Relaxed structures: Co2AuS4

In Co2AuS4, one Au atom in 4 was replaced by Mn or Cu. All runs used one cell of 28 atoms, in which the atoms and the lattice relaxed.

Co2AuS4 (I41/amd), relaxed in r2SCAN+rVV10:
{"group": "I4_1/amd", "origin": 2, "cell": {"a": 6.807, "c": 9.631}, "sites": [["Au", "4b", 0, 0.25, 0.375], ["Co", "8c", 0, 0, 0], ["S", "16h", 0, 0.0349, 0.7677]]}

Mn substituting for Au in Co2AuS4 (I41/amd), 1 in 4, spin-polarized, relaxed in r2SCAN:
{"group": "P-4m2", "cell": {"a": 6.827, "c": 9.66}, "sites": [["Au", "1c", 0.5, 0.5, 0.5], ["Au", "2g", 0, 0.5, 0.2507], ["Co", "4j", 0, 0.2493, 0.6245], ["Co", "4k", 0.2516, 0.5, 0.8755], ["Mn", "1a", 0, 0, 0], ["S", "4j", 0, 0.2154, 0.3941], ["S", "4j", 0, 0.2787, 0.8611], ["S", "4k", 0.2145, 0.5, 0.6433], ["S", "4k", 0.2867, 0.5, 0.1081]]}

Mn substituting for Au in Co2AuS4 (I41/amd), 1 in 4, spin-polarized, relaxed in PBEsol (doubtful: it relaxed to a cell whose proportions differ from the given one's by over 8%):
{"group": "P-4m2", "cell": {"a": 6.734, "c": 9.513}, "sites": [["Au", "1c", 0.5, 0.5, 0.5], ["Au", "2g", 0, 0.5, 0.2505], ["Co", "4j", 0, 0.2484, 0.6264], ["Co", "4k", 0.2501, 0.5, 0.8771], ["Mn", "1a", 0, 0, 0], ["S", "4j", 0, 0.2141, 0.3948], ["S", "4j", 0, 0.2748, 0.865], ["S", "4k", 0.2128, 0.5, 0.6453], ["S", "4k", 0.2881, 0.5, 0.108]]}

Mn substituting for Au in Co2AuS4 (I41/amd), 1 in 4, spin-polarized, relaxed in r2SCAN+rVV10:
{"group": "P-4m2", "cell": {"a": 6.8, "c": 9.623}, "sites": [["Au", "1c", 0.5, 0.5, 0.5], ["Au", "2g", 0, 0.5, 0.2506], ["Co", "4j", 0, 0.2492, 0.6246], ["Co", "4k", 0.2515, 0.5, 0.8755], ["Mn", "1a", 0, 0, 0], ["S", "4j", 0, 0.2158, 0.394], ["S", "4j", 0, 0.2782, 0.8614], ["S", "4k", 0.2148, 0.5, 0.6433], ["S", "4k", 0.2864, 0.5, 0.1083]]}

Cu substituting for Au in Co2AuS4 (I41/amd), 1 in 4, relaxed in r2SCAN:
{"group": "P-4m2", "cell": {"a": 6.79, "c": 9.623}, "sites": [["Au", "1c", 0.5, 0.5, 0.5], ["Au", "2g", 0, 0.5, 0.2508], ["Co", "4j", 0, 0.2487, 0.6273], ["Co", "4k", 0.2479, 0.5, 0.8768], ["Cu", "1a", 0, 0, 0], ["S", "4j", 0, 0.2158, 0.3943], ["S", "4j", 0, 0.2739, 0.8644], ["S", "4k", 0.2139, 0.5, 0.6456], ["S", "4k", 0.2856, 0.5, 0.1082]]}

Cu substituting for Au in Co2AuS4 (I41/amd), 1 in 4, relaxed in PBEsol (doubtful: it relaxed to a cell whose proportions differ from the given one's by over 8%):
{"group": "P-4m2", "cell": {"a": 6.715, "c": 9.52}, "sites": [["Au", "1c", 0.5, 0.5, 0.5], ["Au", "2g", 0, 0.5, 0.2507], ["Co", "4j", 0, 0.2486, 0.6275], ["Co", "4k", 0.2475, 0.5, 0.8769], ["Cu", "1a", 0, 0, 0], ["S", "4j", 0, 0.2148, 0.3951], ["S", "4j", 0, 0.2747, 0.8639], ["S", "4k", 0.2128, 0.5, 0.6461], ["S", "4k", 0.2869, 0.5, 0.1077]]}

Cu substituting for Au in Co2AuS4 (I41/amd), 1 in 4, relaxed in r2SCAN+rVV10:
{"group": "P-4m2", "cell": {"a": 6.764, "c": 9.587}, "sites": [["Au", "1c", 0.5, 0.5, 0.5], ["Au", "2g", 0, 0.5, 0.2508], ["Co", "4j", 0, 0.2487, 0.6274], ["Co", "4k", 0.2478, 0.5, 0.8768], ["Cu", "1a", 0, 0, 0], ["S", "4j", 0, 0.2162, 0.3942], ["S", "4j", 0, 0.2734, 0.8647], ["S", "4k", 0.2143, 0.5, 0.6453], ["S", "4k", 0.2853, 0.5, 0.1084]]}
